Relaxed structures: Pnma LaGaO3(110) on R-3c LaAlO3(0001)

1 cell of LaGaO3(110) on 2 of LaAlO3(0001), with [001] along [2-1-10]; the film is strained by −2.6% and −2.9% in the plane and +2.2% along its normal. The learned potential PET-MAD placed the film on the substrate, for up to three pairs of terminations. DFT then relaxed up to 6 Å on each side of the interface, with the rest of the substrate held and the rest of the film rigid, and the same atoms of each slab alone.

The interface (18 Al, 18 Ga, 36 La and 108 O atoms), relaxed in r2SCAN+rVV10:
180
Lattice="-2.6748 4.6329 0 -8.0244 -4.6329 0 0 0 53.76" pbc="T T F"
O -5.95 2.6 6.678
La -5.327 -2.929 6.94
O -6.594 -0.942 7.103
O -9.304 -0.268 7.242
Al -8.057 -1.295 8.12
Al -5.385 3.041 8.217
O -2.523 -0.035 9.015
O -6.782 -2.535 9.077
O -9.333 -2.216 9.102
O -4.148 -2.184 9.14
La -10.658 -0.005 9.096
O -4.114 2.171 9.072
La -5.385 -0.006 9.183
O -7.773 -0.012 9.351
Al -2.652 1.532 10.07
Al -5.378 -3.07 10.263
La -8.071 -1.582 11.312
O -5.556 -1.486 11.265
O -3.944 0.643 11.255
O -9.307 0.681 11.34
O -1.303 0.866 11.295
O -2.798 3.088 11.256
La -2.634 -1.514 11.354
O -6.605 1.007 11.368
Al -5.362 0.017 12.385
Al 0 0.002 12.376
O -7.874 -3.089 13.475
La -5.35 -3.089 13.475
O -9.437 -0.902 13.475
O -4.087 -0.902 13.475
O -6.762 -0.642 13.475
O -1.413 -0.642 13.475
O -5.199 1.544 13.475
La -2.675 1.544 13.475
Al -8.024 -1.544 14.563
Al -2.675 -1.544 14.563
O -6.612 -2.186 15.652
O -8.175 0 15.652
La -5.35 0 15.652
O -2.825 0 15.652
La 0 0 15.652
O -6.612 2.186 15.652
O -1.262 2.186 15.652
O -3.937 2.447 15.652
Al -5.35 -3.089 16.741
Al -2.675 1.544 16.741
O -6.762 -3.73 17.83
La -8.024 -1.544 17.83
O -5.199 -1.544 17.83
La -2.675 -1.544 17.83
O -6.762 0.642 17.83
O -1.413 0.642 17.83
O -4.087 0.902 17.83
O -2.524 3.089 17.83
Al -5.35 0 18.919
Al 0 0 18.919
O -8.175 -3.089 20.008
La -5.35 -3.089 20.008
O -6.612 -0.902 20.008
O -9.287 -0.642 20.008
O -3.937 -0.642 20.008
O -5.5 1.544 20.008
La -2.675 1.544 20.008
O -3.937 3.73 20.008
Al -8.028 -1.535 21.095
Al -2.682 -1.532 21.097
O -2.554 0.033 22.139
O -6.777 -2.429 22.215
O -4.1 -2.166 22.184
O -7.883 0.024 22.154
La -5.346 0.006 22.181
La -0.005 0.001 22.176
O -4.098 2.231 22.235
O -1.425 2.47 22.189
Al -8.016 1.538 23.272
Al -2.666 1.531 23.282
La -8.028 -1.552 24.344
O -1.229 0.822 24.266
O -6.579 0.879 24.307
O -5.492 -1.579 24.411
O -9.254 0.597 24.373
O -3.909 0.597 24.365
La -5.334 3.093 24.368
O -2.763 3.027 24.465
Al -5.35 0.011 25.442
Al -0.01 0.018 25.458
O -7.949 -2.996 26.383
La -5.366 -3.084 26.518
O -1.45 -0.536 26.534
O -5.179 1.575 26.466
O -4.17 -0.881 26.615
O -6.789 -0.534 26.552
La -2.659 1.57 26.586
O -9.519 -0.765 26.716
Ga -8.017 -1.559 27.688
Ga -5.344 3.087 27.667
O -6.5 -2.362 28.567
La -5.365 -0.038 28.738
O -3.837 2.464 28.707
O -1.188 2.037 28.809
O -6.522 2.054 28.847
O -2.892 -0.07 28.907
La -10.651 -0.005 28.857
O -8.072 -0.171 29.067
Ga -5.365 -3.081 29.973
Ga -2.678 1.546 29.953
O -5.346 -1.337 30.807
La -2.739 -1.542 30.993
O -2.459 3.159 30.998
O -6.891 -3.586 31.055
O -4.183 1.061 31.114
La -8.014 -1.492 31.176
O -1.536 0.595 31.198
O -6.889 0.853 31.397
Ga -5.366 -0.006 32.24
Ga -0.012 0.003 32.233
O -3.835 -0.869 33.056
O -9.196 -0.572 33.297
La -2.729 1.468 33.271
O -8.306 -3.136 33.447
O -6.549 -1.06 33.355
O -3.833 3.595 33.434
La -7.972 1.534 33.492
O -5.367 1.339 33.689
Ga -8.044 -1.549 34.524
Ga -2.695 -1.549 34.523
O -2.696 0.196 35.362
O -4.23 -2.06 35.615
O -7.782 0.036 35.606
La -0.092 -0.001 35.559
O -1.513 2.594 35.696
O -6.892 -2.527 35.75
La -5.336 0.066 35.78
O -4.23 2.403 35.994
Ga -5.371 -3.095 36.816
Ga -2.696 1.538 36.816
O -1.163 0.674 37.639
La -8.081 -1.622 37.854
O -3.877 0.482 37.938
O -6.524 0.971 37.88
O -5.634 -1.593 38.03
O -9.186 0.505 38.017
La -5.3 3.077 38.075
O -2.695 2.881 38.272
Ga -5.372 -0.006 39.107
Ga -0.023 -0.006 39.106
O -8.048 -2.894 39.945
La -5.444 -3.091 40.142
O -1.558 -0.517 40.198
O -5.11 1.579 40.189
O -4.22 -0.985 40.334
O -6.866 -0.496 40.279
La -2.664 1.609 40.363
O -9.582 -0.688 40.577
Ga -8.048 -1.553 41.399
Ga -2.699 -1.552 41.399
O -6.501 -2.349 42.203
O -3.85 2.44 42.41
La -5.38 -0.048 42.498
La -2.68 4.612 42.549
O -2.842 -0.056 42.628
O -6.524 2.043 42.573
O -1.198 2.028 42.593
O -8.145 -0.197 42.803
Ga -5.42 -3.063 43.624
Ga -2.703 1.523 43.77
O -2.603 3.215 44.631
O -7.03 -3.455 44.695
La -2.759 -1.538 44.724
O -5.231 -1.448 44.675
O -4.29 0.934 44.667
La -8.153 -1.411 44.959
O -7.058 0.659 44.967
O -1.654 0.626 45.259
Ga -0.032 0.021 45.81
Ga -5.483 0.27 45.956
O -5.752 2.009 46.79
La -5.325 -2.97 47.012
O -9.41 -0.256 46.979
O -6.308 -0.905 47.108

The strained slab of Pnma LaGaO3(110) alone (18 Ga, 18 La and 54 O atoms), relaxed in r2SCAN+rVV10:
90
Lattice="-2.6748 4.6329 0 -8.0244 -4.6329 0 0 0 33.6" pbc="T T F"
O -7.081 -0.618 6.533
La -8.091 1.432 6.538
O -3.995 -1.325 6.623
O -7.659 -3.521 6.807
Ga -7.918 -1.802 7.676
Ga -5.36 3.054 7.804
O -3.74 2.454 8.359
O -6.338 -2.225 8.634
La -5.27 -0.14 8.666
O -9.118 -2.5 8.942
La -10.656 -0.022 8.87
O -6.373 1.9 8.929
O -8.18 -0.133 8.955
O -2.796 -0.136 8.974
Ga -2.681 1.554 9.845
Ga -7.994 1.503 9.982
O -5.264 -1.368 10.803
O -6.89 -3.594 11.036
O -4.19 1.045 11.015
O -2.552 3.14 10.974
La -8.04 -1.51 11.127
La -2.7 -1.549 11.063
O -1.54 0.639 11.198
O -6.911 0.78 11.402
Ga -5.364 -0.028 12.202
Ga -0.015 0.011 12.214
O -3.833 -0.869 13.037
O -6.547 -1.061 13.336
O -9.194 -0.572 13.277
La -2.727 1.467 13.251
O -8.304 -3.136 13.427
O -3.832 3.594 13.414
La -7.97 1.534 13.472
O -5.365 1.338 13.669
Ga -8.043 -1.549 14.505
Ga -2.693 -1.549 14.504
O -2.694 0.195 15.342
La -0.09 -0.002 15.54
O -4.228 -2.061 15.595
O -7.781 0.036 15.586
O -6.89 -2.528 15.731
O -1.512 2.594 15.677
La -5.335 0.065 15.76
O -4.228 2.402 15.974
Ga -5.369 -3.095 16.796
Ga -2.694 1.537 16.797
O -1.161 0.673 17.62
La -8.079 -1.623 17.834
O -3.875 0.482 17.919
O -6.522 0.97 17.861
O -5.632 -1.594 18.011
O -9.184 0.504 17.997
La -5.298 3.076 18.055
O -2.693 2.881 18.252
Ga -5.37 -0.007 19.088
Ga -0.021 -0.007 19.087
O -8.046 -2.895 19.925
La -5.442 -3.092 20.123
O -1.556 -0.518 20.178
O -5.109 1.578 20.169
O -4.218 -0.985 20.314
O -6.864 -0.497 20.26
La -2.662 1.608 20.343
O -9.581 -0.688 20.557
Ga -8.046 -1.553 21.38
Ga -2.697 -1.552 21.379
O -6.499 -2.35 22.183
O -3.848 2.439 22.39
La -5.378 -0.049 22.479
La -2.678 4.612 22.529
O -2.84 -0.057 22.608
O -6.522 2.042 22.553
O -1.197 2.027 22.574
O -8.143 -0.197 22.783
Ga -5.418 -3.063 23.604
Ga -2.701 1.522 23.751
O -4.288 0.933 24.648
O -2.601 3.215 24.612
O -7.029 -3.456 24.675
La -2.758 -1.538 24.704
O -5.23 -1.448 24.655
La -8.152 -1.411 24.939
O -7.057 0.659 24.947
O -1.652 0.625 25.24
Ga -0.031 0.02 25.791
Ga -5.481 0.27 25.936
O -5.751 2.008 26.77
La -5.323 -2.971 26.993
O -9.409 -0.257 26.959
O -6.306 -0.906 27.088

The interface (18 Al, 18 Ga, 36 La and 108 O atoms), relaxed in r2SCAN+rVV10:
180
Lattice="-2.6748 4.6329 0 -8.0244 -4.6329 0 0 0 53.76" pbc="T T F"
O -5.95 2.6 6.708
La -5.327 -2.929 6.969
O -6.594 -0.942 7.132
O -9.304 -0.268 7.271
Al -8.057 -1.295 8.149
Al -5.385 3.041 8.246
O -2.523 -0.035 9.044
O -6.782 -2.535 9.106
O -9.333 -2.216 9.131
La -10.658 -0.005 9.126
O -4.114 2.171 9.101
O -4.148 -2.184 9.169
La -5.385 -0.006 9.212
O -7.773 -0.012 9.38
Al -2.652 1.532 10.099
Al -5.378 -3.07 10.292
La -8.071 -1.582 11.341
O -5.556 -1.486 11.294
O -3.944 0.643 11.284
O -1.303 0.866 11.324
O -2.798 3.088 11.285
La -2.634 -1.514 11.383
O -9.307 0.681 11.369
O -6.605 1.007 11.397
Al -5.362 0.017 12.415
Al 0 0.002 12.406
O -7.874 -3.089 13.504
La -5.35 -3.089 13.504
O -9.437 -0.902 13.504
O -4.087 -0.902 13.504
O -6.762 -0.642 13.504
O -1.413 -0.642 13.504
O -5.199 1.544 13.504
La -2.675 1.544 13.504
Al -8.024 -1.544 14.593
Al -2.675 -1.544 14.593
O -6.612 -2.186 15.681
O -8.175 0 15.681
La -5.35 0 15.681
O -2.825 0 15.681
La 0 0 15.681
O -6.612 2.186 15.681
O -1.262 2.186 15.681
O -3.937 2.447 15.681
Al -5.35 -3.089 16.77
Al -2.675 1.544 16.77
O -6.762 -3.73 17.859
La -8.024 -1.544 17.859
O -5.199 -1.544 17.859
La -2.675 -1.544 17.859
O -6.762 0.642 17.859
O -1.413 0.642 17.859
O -4.087 0.902 17.859
O -2.524 3.089 17.859
Al -5.35 0 18.948
Al 0 0 18.948
O -8.175 -3.089 20.037
La -5.35 -3.089 20.037
O -6.612 -0.902 20.037
O -9.287 -0.642 20.037
O -3.937 -0.642 20.037
O -5.5 1.544 20.037
La -2.675 1.544 20.037
O -3.937 3.73 20.037
Al -8.031 -1.532 21.126
Al -2.678 -1.535 21.124
La -8.021 -4.627 22.21
O -4.099 -2.162 22.219
O -7.902 0.034 22.167
La -5.355 0.001 22.206
O -2.532 0.025 22.182
O -4.102 2.205 22.243
O -1.424 2.468 22.215
O -6.772 -2.401 22.264
Al -8.016 1.531 23.312
Al -2.667 1.538 23.301
O -6.581 0.821 24.297
O -1.23 0.878 24.337
La -8.009 -1.54 24.397
O -9.26 0.595 24.392
O -3.905 0.596 24.4
La -5.353 3.081 24.373
O -2.818 3.053 24.442
O -5.439 -1.607 24.496
Al -8.024 -4.622 25.472
Al -5.359 0.018 25.488
O -5.271 1.638 26.41
O -7.852 -3.057 26.493
La -2.691 1.549 26.548
La -5.332 -3.064 26.615
O -9.517 -0.88 26.643
O -6.797 -0.534 26.568
O -1.436 -0.533 26.585
O -4.167 -0.765 26.744
Ga -8.018 -1.547 27.697
Ga -5.342 3.073 27.717
O -3.826 2.268 28.598
O -6.513 -2.171 28.738
O -6.54 2.033 28.834
La -2.69 4.594 28.768
O -9.198 -2.582 28.873
O -8.243 -0.072 28.938
La -5.301 -0.007 28.886
O -2.724 -0.173 29.098
Ga -5.352 -3.089 29.982
Ga -2.689 1.55 30.002
O -2.669 3.294 30.835
La -8.087 -1.544 31.022
O -5.131 -1.475 31.027
O -6.855 -3.572 31.145
O -4.214 1.046 31.086
La -2.663 -1.494 31.206
O -6.883 0.593 31.226
O -1.537 0.852 31.425
Ga -5.36 0.001 32.263
Ga -0.015 -0.008 32.27
O -9.183 -0.871 33.086
O -3.845 -0.574 33.327
La -8.077 1.466 33.3
O -3.872 3.571 33.385
O -6.507 -1.04 33.464
O -5.629 1.495 33.477
La -2.621 1.532 33.521
O -8.04 -3.296 33.718
Ga -8.043 -1.551 34.553
Ga -2.693 -1.551 34.554
O -8.044 0.194 35.391
La -5.44 -0.003 35.589
O -2.431 0.034 35.635
O -1.554 2.571 35.644
O -4.187 -2.041 35.726
La -8.009 -4.569 35.809
O -4.216 2.103 35.78
O -6.903 -2.232 36.023
Ga -5.369 -3.097 36.846
Ga -2.695 1.536 36.845
O -6.511 0.672 37.669
O -1.173 0.969 37.91
La -5.405 3.009 37.883
O -9.225 0.481 37.968
O -3.835 0.503 38.047
La -7.973 -1.558 38.104
O -2.957 3.038 38.06
O -5.368 -1.754 38.301
Ga -5.371 -0.008 39.136
Ga -0.021 -0.008 39.137
O -5.371 1.737 39.974
O -7.784 -3.056 40.218
O -6.906 -0.519 40.227
La -2.768 1.54 40.172
O -1.515 -0.498 40.309
La -5.337 -3.026 40.392
O -9.568 -0.987 40.363
O -4.231 -0.69 40.606
Ga -8.047 -1.554 41.428
Ga -2.697 -1.555 41.429
O -3.833 2.209 42.265
O -6.501 -2.083 42.436
La -2.736 4.555 42.407
O -6.545 2.037 42.549
O -8.345 -0.034 42.609
O -9.167 -2.594 42.697
La -5.304 -0.005 42.677
O -2.655 -0.193 42.847
Ga -5.404 -3.051 43.675
Ga -2.68 1.492 43.772
O -2.708 3.258 44.539
O -4.255 0.946 44.744
O -6.946 -3.438 44.805
O -5.037 -1.516 44.832
O -6.983 0.498 44.817
La -8.221 -1.482 44.885
La -2.666 -1.53 44.92
O -1.621 0.743 45.403
Ga -0.016 0.016 45.803
Ga -5.509 0.147 45.976
O -9.414 -0.413 46.941
O -5.799 1.832 46.859
La -5.387 -3.078 46.991
O -6.41 -1.036 47.078

The strained slab of Pnma LaGaO3(110) alone (18 Ga, 18 La and 54 O atoms), relaxed in r2SCAN+rVV10:
90
Lattice="-2.6748 4.6329 0 -8.0244 -4.6329 0 0 0 33.6" pbc="T T F"
O -6.978 -0.518 6.586
La -8.026 1.512 6.621
O -4.008 -1.17 6.702
O -7.607 -3.371 6.783
Ga -7.897 -1.703 7.679
Ga -5.373 3.055 7.837
O -3.769 2.333 8.238
La -2.719 4.591 8.718
O -6.424 -2.066 8.83
O -8.373 -0.056 8.807
La -5.205 -0.08 8.751
O -6.459 1.883 8.848
O -9.154 -2.511 8.899
O -2.681 -0.184 9.095
Ga -2.702 1.576 9.869
Ga -8.009 1.486 9.966
O -2.732 3.261 10.791
O -4.243 1.031 10.937
La -8.107 -1.567 10.978
O -5.061 -1.536 11.032
O -6.866 -3.602 11.095
La -2.65 -1.496 11.232
O -6.909 0.512 11.193
O -1.555 0.855 11.378
Ga -5.36 -0.019 12.193
Ga -0.02 -0.008 12.22
O -9.181 -0.871 13.04
O -3.843 -0.574 13.281
La -8.075 1.465 13.255
O -3.871 3.57 13.339
O -6.505 -1.041 13.418
O -5.628 1.494 13.431
La -2.619 1.532 13.476
O -8.038 -3.297 13.673
Ga -8.041 -1.551 14.507
Ga -2.691 -1.551 14.508
O -8.042 0.193 15.346
La -5.438 -0.004 15.543
O -2.429 0.034 15.59
O -1.552 2.57 15.599
O -4.185 -2.041 15.68
O -4.214 2.103 15.735
La -8.008 -4.57 15.764
O -6.901 -2.233 15.978
Ga -5.367 -3.098 16.8
Ga -2.693 1.536 16.8
O -6.509 0.671 17.623
La -5.403 3.008 17.838
O -9.223 0.48 17.923
O -1.171 0.968 17.864
O -3.833 0.502 18.001
O -2.956 3.037 18.014
La -7.971 -1.558 18.059
O -5.366 -1.754 18.256
Ga -5.369 -0.009 19.09
Ga -0.019 -0.009 19.091
O -5.37 1.736 19.929
La -2.766 1.539 20.127
O -7.782 -3.056 20.173
O -6.904 -0.52 20.182
La -5.335 -3.027 20.347
O -9.566 -0.987 20.318
O -1.513 -0.498 20.264
O -4.229 -0.69 20.561
Ga -8.045 -1.554 21.383
Ga -2.695 -1.555 21.384
O -3.831 2.208 22.22
O -6.499 -2.084 22.391
La -2.734 4.554 22.362
O -6.543 2.036 22.504
O -8.343 -0.034 22.564
La -5.302 -0.006 22.632
O -9.165 -2.595 22.652
O -2.653 -0.194 22.801
Ga -5.402 -3.052 23.63
Ga -2.678 1.491 23.727
O -2.707 3.257 24.494
O -4.253 0.945 24.698
O -6.944 -3.439 24.759
La -8.22 -1.483 24.84
O -5.035 -1.517 24.787
O -6.981 0.497 24.772
La -2.665 -1.531 24.875
O -1.619 0.742 25.357
Ga -0.014 0.015 25.758
Ga -5.507 0.147 25.93
O -5.797 1.831 26.813
La -5.385 -3.079 26.946
O -9.412 -0.413 26.896
O -6.408 -1.036 27.033

The interface (18 Al, 18 Ga, 36 La and 108 O atoms), relaxed in r2SCAN+rVV10:
180
Lattice="-2.6748 4.6329 0 -8.0244 -4.6329 0 0 0 53.76" pbc="T T F"
O -5.95 2.6 6.516
La -5.327 -2.929 6.777
O -6.594 -0.942 6.941
O -9.304 -0.268 7.08
Al -8.057 -1.295 7.957
Al -5.385 3.041 8.055
O -6.782 -2.535 8.915
O -9.333 -2.216 8.94
La -10.658 -0.005 8.934
O -2.523 -0.035 8.853
O -4.114 2.171 8.91
O -4.148 -2.184 8.977
La -5.385 -0.006 9.021
O -7.773 -0.012 9.189
Al -2.652 1.532 9.908
Al -5.378 -3.07 10.101
O -5.556 -1.486 11.103
O -3.944 0.643 11.093
O -1.303 0.866 11.133
O -2.798 3.088 11.093
La -8.071 -1.582 11.15
La -2.634 -1.514 11.192
O -9.307 0.681 11.178
O -6.605 1.007 11.206
Al -5.362 0.017 12.223
Al 0 0.002 12.214
O -7.874 -3.089 13.312
La -5.35 -3.089 13.312
O -9.437 -0.902 13.312
O -4.087 -0.902 13.312
O -6.762 -0.642 13.312
O -1.413 -0.642 13.312
O -5.199 1.544 13.312
La -2.675 1.544 13.312
Al -8.024 -1.544 14.401
Al -2.675 -1.544 14.401
O -6.612 -2.186 15.49
O -8.175 0 15.49
La -5.35 0 15.49
O -2.825 0 15.49
La 0 0 15.49
O -6.612 2.186 15.49
O -1.262 2.186 15.49
O -3.937 2.447 15.49
Al -5.35 -3.089 16.579
Al -2.675 1.544 16.579
O -6.762 -3.73 17.668
La -8.024 -1.544 17.668
O -5.199 -1.544 17.668
La -2.675 -1.544 17.668
O -6.762 0.642 17.668
O -1.413 0.642 17.668
O -4.087 0.902 17.668
O -2.524 3.089 17.668
Al -5.35 0 18.757
Al 0 0 18.757
O -8.175 -3.089 19.846
La -5.35 -3.089 19.846
O -6.612 -0.902 19.846
O -9.287 -0.642 19.846
O -3.937 -0.642 19.846
O -5.5 1.544 19.846
La -2.675 1.544 19.846
O -3.937 3.73 19.846
Al -8.028 -1.534 20.933
Al -2.682 -1.532 20.935
O -9.448 -2.162 22.028
O -4.099 -2.165 22.024
O -7.884 0.027 21.988
La -5.346 0.006 22.019
O -2.552 0.034 21.976
La -0.004 0.002 22.015
O -6.776 -2.424 22.055
O -4.097 2.232 22.073
Al -8.016 1.538 23.11
Al -2.665 1.531 23.12
O -1.23 0.82 24.105
O -6.579 0.871 24.141
La -8.025 -1.55 24.183
O -9.254 0.596 24.209
O -3.909 0.596 24.202
La -5.334 3.093 24.204
O -5.486 -1.583 24.255
O -2.763 3.025 24.306
Al -8.033 -4.615 25.297
Al -5.349 0.012 25.281
O -7.946 -2.994 26.218
O -5.185 1.583 26.294
La -5.363 -3.082 26.358
O -6.786 -0.532 26.394
O -1.446 -0.533 26.378
La -2.658 1.569 26.421
O -4.167 -0.869 26.46
O -9.516 -0.763 26.554
Ga -8.015 -1.559 27.526
Ga -5.342 3.086 27.506
O -6.499 -2.365 28.405
O -3.836 2.45 28.538
La -5.362 -0.037 28.58
O -1.187 2.034 28.646
La -10.651 -0.008 28.692
O -6.522 2.051 28.682
O -2.882 -0.079 28.756
O -8.072 -0.174 28.908
Ga -5.364 -3.083 29.811
Ga -2.676 1.543 29.791
O -5.345 -1.338 30.645
La -2.736 -1.543 30.835
O -2.463 3.162 30.831
O -6.89 -3.586 30.895
La -8.014 -1.494 31.014
O -1.536 0.6 31.042
O -4.182 1.06 30.953
O -6.887 0.853 31.235
Ga -5.365 -0.008 32.079
Ga -0.011 0.003 32.072
O -3.834 -0.87 32.895
O -9.195 -0.573 33.136
La -2.728 1.467 33.11
O -6.548 -1.062 33.194
O -8.305 -3.137 33.286
La -7.971 1.533 33.331
O -3.833 3.593 33.273
O -5.366 1.337 33.528
Ga -2.694 -1.55 34.362
Ga -8.043 -1.55 34.363
O -2.695 0.195 35.201
O -7.781 0.035 35.445
La -0.091 -0.002 35.398
O -4.229 -2.061 35.454
O -1.512 2.593 35.535
O -6.891 -2.529 35.589
La -5.335 0.064 35.619
O -4.229 2.401 35.833
Ga -5.37 -3.096 36.655
Ga -2.695 1.536 36.655
O -1.162 0.673 37.478
La -8.08 -1.623 37.693
O -6.523 0.97 37.719
O -3.876 0.481 37.778
O -5.633 -1.595 37.869
O -9.185 0.503 37.856
La -5.299 3.076 37.914
O -2.694 2.88 38.111
Ga -5.371 -0.007 38.946
Ga -0.022 -0.007 38.945
O -8.047 -2.895 39.784
La -5.443 -3.093 39.981
O -1.557 -0.519 40.037
O -5.109 1.578 40.028
O -6.865 -0.497 40.118
O -4.219 -0.986 40.173
La -2.663 1.607 40.202
O -9.581 -0.689 40.416
Ga -8.047 -1.554 41.238
Ga -2.698 -1.553 41.238
O -6.567 -2.512 42.023
La -5.369 -0.021 42.239
O -3.848 2.454 42.262
La -0.03 -0.016 42.442
O -6.538 2.049 42.393
O -1.222 2.053 42.417
O -2.874 -0.061 42.474
O -8.013 -0.22 42.693
Ga -5.379 -3.1 43.466
Ga -2.754 1.53 43.636
O -5.494 -1.347 44.175
La -2.828 -1.545 44.606
O -4.325 1.01 44.605
O -2.524 3.182 44.595
O -6.855 -3.58 44.678
La -8.079 -1.492 44.702
O -1.548 0.611 44.827
O -6.907 0.944 45.028
Ga -5.393 -0.19 45.681
Ga -0.091 0.008 45.717
O -4.033 -1.193 46.535
O -6.799 -1.07 46.687
La -5.527 -3.08 46.931
O -10.007 0.212 47.269

The strained slab of Pnma LaGaO3(110) alone (18 Ga, 18 La and 54 O atoms), relaxed in r2SCAN+rVV10:
90
Lattice="-2.6748 4.6329 0 -8.0244 -4.6329 0 0 0 34.56" pbc="T T F"
O -3.511 -1.726 6.722
La -7.95 1.52 6.923
O -6.622 -0.467 7.234
O -9.364 -0.378 7.397
Ga -5.306 3.054 8.233
Ga -8.005 -1.363 8.254
O -6.484 -2.505 8.872
O -3.815 2.435 9.046
La -5.315 -0.062 9.206
O -9.068 -2.56 9.333
La -10.585 -0.007 9.327
O -6.508 2.02 9.321
O -2.822 -0.114 9.354
O -7.902 -0.21 9.755
Ga -2.628 1.551 10.297
Ga -8.021 1.544 10.461
O -5.396 -1.329 11.223
O -2.52 3.152 11.432
O -6.871 -3.599 11.53
La -2.686 -1.547 11.493
O -4.162 1.028 11.508
La -8.033 -1.53 11.7
O -1.54 0.636 11.675
O -6.853 0.946 11.924
Ga -5.36 0 12.688
Ga -0.015 0 12.687
O -3.832 -0.87 13.519
La -2.725 1.467 13.733
O -6.545 -1.061 13.818
O -9.193 -0.573 13.76
O -8.302 -3.137 13.91
O -3.83 3.593 13.896
La -7.968 1.533 13.954
O -5.363 1.337 14.151
Ga -2.691 -1.55 14.986
Ga -8.041 -1.55 14.987
O -2.692 0.195 15.824
La -0.088 -0.002 16.022
O -4.226 -2.061 16.077
O -7.779 0.035 16.068
O -6.889 -2.529 16.213
La -5.332 0.065 16.242
O -1.51 2.593 16.159
O -4.226 2.401 16.456
Ga -5.367 -3.096 17.278
Ga -2.692 1.536 17.279
O -1.159 0.673 18.102
La -8.078 -1.623 18.316
O -6.521 0.97 18.343
O -3.873 0.481 18.401
O -5.63 -1.595 18.493
O -9.182 0.503 18.48
La -5.296 3.076 18.537
O -2.691 2.88 18.735
Ga -5.369 -0.007 19.57
Ga -0.019 -0.007 19.569
O -8.044 -2.895 20.407
La -5.441 -3.093 20.605
O -6.862 -0.497 20.742
O -1.554 -0.519 20.66
O -5.107 1.578 20.651
O -4.216 -0.986 20.796
La -2.66 1.607 20.825
O -9.579 -0.689 21.039
Ga -8.045 -1.554 21.862
Ga -2.695 -1.553 21.861
O -6.564 -2.512 22.646
La -5.366 -0.021 22.862
O -3.846 2.454 22.886
O -6.535 2.049 23.016
O -1.219 2.053 23.041
O -2.871 -0.061 23.098
La -0.028 -0.016 23.065
O -8.01 -0.22 23.317
Ga -5.377 -3.1 24.089
Ga -2.751 1.53 24.259
O -5.491 -1.346 24.799
La -2.826 -1.545 25.229
O -4.322 1.01 25.229
O -2.521 3.183 25.218
O -6.852 -3.58 25.302
La -8.076 -1.492 25.326
O -1.545 0.611 25.45
O -6.904 0.944 25.651
Ga -5.391 -0.19 26.304
Ga -0.088 0.008 26.341
O -4.03 -1.193 27.159
O -6.796 -1.07 27.31
La -5.524 -3.079 27.554
O -10.004 0.213 27.893
